Relaxed structures: I41/amd LuVO4(100) on P42/mnm SnO2(110)

1 cell of LuVO4(100) on 2 of SnO2(110), with [001] along [001]; the film is strained by +3.5% and −3.2% in the plane and −0.1% along its normal. The learned potential PET-MAD placed the film on the substrate, for up to three pairs of terminations. DFT then relaxed up to 6 Å on each side of the interface, with the rest of the substrate held and the rest of the film rigid, and the same atoms of each slab alone.

The interface (12 Lu, 96 O, 24 Sn and 12 V atoms), relaxed in r2SCAN+rVV10:
144
Lattice="6.4097 0 0 0 6.7203 0 0 0 53.76" pbc="T T F"
O 3.204 0 6.797
O 6.409 0 6.797
O 1.602 2.111 7.97
O 4.807 2.111 7.97
O 1.602 4.6 7.967
O 4.806 4.6 7.967
Sn 1.602 6.716 7.962
Sn 4.807 6.716 7.962
Sn 3.204 3.356 8.232
Sn 6.409 3.356 8.232
O 0.001 6.716 9.41
O 3.206 6.716 9.41
O -0.001 3.359 10.225
O 3.204 3.359 10.225
O 1.603 1.313 11.503
O 4.807 1.313 11.503
Sn 1.602 3.358 11.545
Sn 4.807 3.358 11.545
O 1.602 5.403 11.504
O 4.807 5.403 11.504
Sn 0 6.718 11.456
Sn 3.205 6.718 11.456
O 0 3.36 12.802
O 3.205 3.36 12.802
O 0 0 13.55
O 3.205 0 13.55
Sn 1.602 0 14.856
Sn 4.807 0 14.856
O 1.602 2.054 14.856
O 4.807 2.054 14.856
Sn 0 3.36 14.856
Sn 3.205 3.36 14.856
O 1.602 4.666 14.856
O 4.807 4.666 14.856
O 0 0 16.162
O 3.205 0 16.162
O 0 3.36 16.91
O 3.205 3.36 16.91
Sn 0 0 18.216
Sn 3.205 0 18.216
O 1.602 1.306 18.216
O 4.807 1.306 18.216
Sn 1.602 3.36 18.216
Sn 4.807 3.36 18.216
O 1.602 5.414 18.216
O 4.807 5.414 18.216
O 0 3.36 19.522
O 3.205 3.36 19.522
O 0 0 20.27
O 3.205 0 20.27
O 1.606 2.056 21.569
O 4.804 2.057 21.582
Sn 0.002 3.359 21.557
Sn 3.202 3.359 21.582
O 1.606 4.662 21.568
O 4.804 4.661 21.581
Sn 1.608 6.719 21.57
Sn 4.802 6.719 21.584
O 0.011 6.718 22.873
O 3.196 6.718 22.874
O 0.016 3.36 23.594
O 3.185 3.36 23.665
O 4.779 1.329 24.842
O 4.78 5.388 24.846
O 1.642 1.324 24.934
Sn 1.568 3.358 24.928
Sn 4.831 3.358 24.881
O 1.642 5.393 24.939
Sn 3.221 6.718 24.95
Sn 6.407 6.719 24.912
O 6.37 3.357 26.236
O 3.263 3.355 26.401
O 6.322 0.004 26.826
O 3.27 6.719 27.022
V 2.758 3.353 28.121
O 1.655 2.104 28.34
O 1.655 4.602 28.337
V 4.527 6.713 28.331
Lu 6.14 3.351 28.399
Lu 1.25 6.713 28.387
O 5.475 1.334 28.722
O 5.474 5.368 28.708
O 3.944 3.353 29.318
O 3.312 6.708 29.571
O 0.101 3.352 30.519
O 0.819 6.706 30.52
O 2.403 2.084 31.726
Lu 4.406 3.347 31.718
O 2.403 4.611 31.732
Lu 2.925 6.707 31.734
O 4.96 1.267 31.783
V 1.246 3.347 31.777
O 4.96 5.427 31.785
V 6.102 6.707 31.788
O 0.154 3.343 33.067
O 0.815 6.709 33.067
O 4.019 3.345 33.922
O 3.358 6.708 33.923
O 5.629 1.23 35.233
O 1.754 2.102 35.232
V 2.916 3.347 35.229
Lu 6.122 3.346 35.23
O 1.746 4.587 35.228
O 5.626 5.462 35.227
Lu 1.255 6.705 35.229
V 4.462 6.707 35.229
O 4.019 3.349 36.536
O 3.359 6.703 36.536
O 0.153 3.348 37.392
O 0.814 6.705 37.391
O 4.95 1.227 38.697
O 2.421 2.102 38.696
V 1.257 3.347 38.698
Lu 4.46 3.345 38.698
O 2.424 4.59 38.702
O 4.958 5.462 38.701
Lu 2.918 6.706 38.699
V 6.121 6.707 38.698
O 0.154 3.343 40.005
O 0.815 6.709 40.005
O 4.019 3.345 40.86
O 3.358 6.708 40.86
O 5.59 1.256 42.162
O 1.795 2.074 42.162
V 2.927 3.347 42.159
Lu 6.16 3.346 42.198
O 1.789 4.616 42.157
O 5.586 5.433 42.153
Lu 1.222 6.707 42.197
V 4.454 6.707 42.158
O 4.019 3.346 43.47
O 3.363 6.701 43.471
O 0.192 3.347 44.361
O 0.78 6.701 44.36
Lu 4.508 3.346 45.57
Lu 2.878 6.706 45.572
V 1.257 3.346 45.739
V 6.128 6.706 45.739
O 4.934 1.247 45.798
O 2.445 2.081 45.799
O 2.448 4.608 45.805
O 4.939 5.442 45.808
O 0.112 3.346 46.92
O 0.863 6.708 46.919

The strained slab of I41/amd LuVO4(100) alone (12 Lu, 48 O and 12 V atoms), relaxed in r2SCAN+rVV10:
72
Lattice="6.4097 0 0 0 6.7203 0 0 0 33.6" pbc="T T F"
O 4.072 3.336 6.887
O 3.323 6.696 6.887
O 5.663 1.243 8.014
O 1.732 2.069 8.014
O 1.73 4.602 8.013
O 5.663 5.43 8.014
V 2.928 3.336 8.069
V 4.466 6.696 8.069
Lu 6.085 3.336 8.227
Lu 1.31 6.696 8.227
O 4.002 3.337 9.44
O 3.391 6.696 9.44
O 0.159 3.337 10.307
O 0.825 6.696 10.306
O 4.992 1.251 11.614
O 2.4 2.061 11.614
V 1.265 3.336 11.613
Lu 4.437 3.336 11.581
O 2.399 4.612 11.617
O 4.994 5.421 11.617
Lu 2.956 6.697 11.58
V 6.128 6.697 11.612
O 0.161 3.334 12.903
O 0.822 6.7 12.902
O 4.026 3.336 13.758
O 3.365 6.699 13.758
O 5.636 1.221 15.068
O 1.761 2.093 15.068
V 2.923 3.338 15.065
Lu 6.13 3.337 15.065
O 1.753 4.578 15.063
O 5.633 5.453 15.062
Lu 1.262 6.696 15.065
V 4.469 6.698 15.065
O 4.026 3.34 16.371
O 3.366 6.694 16.372
O 0.161 3.339 17.227
O 0.821 6.696 17.227
O 4.957 1.218 18.532
O 2.428 2.093 18.531
V 1.264 3.337 18.534
Lu 4.467 3.336 18.534
O 2.431 4.581 18.537
O 4.965 5.453 18.536
Lu 2.925 6.697 18.534
V 6.128 6.698 18.534
O 0.161 3.334 19.84
O 0.822 6.7 19.84
O 4.026 3.336 20.696
O 3.365 6.699 20.696
O 5.597 1.247 21.997
O 1.802 2.065 21.998
V 2.934 3.338 21.995
Lu 6.167 3.337 22.033
O 1.796 4.607 21.993
O 5.593 5.424 21.989
Lu 1.229 6.697 22.032
V 4.461 6.697 21.993
O 4.026 3.337 23.306
O 3.371 6.692 23.306
O 0.199 3.338 24.197
O 0.787 6.692 24.196
Lu 4.515 3.337 25.406
Lu 2.885 6.697 25.408
O 4.942 1.238 25.634
O 2.452 2.072 25.635
V 1.264 3.337 25.575
O 2.455 4.599 25.641
O 4.946 5.433 25.644
V 6.135 6.697 25.575
O 0.119 3.336 26.755
O 0.87 6.699 26.754
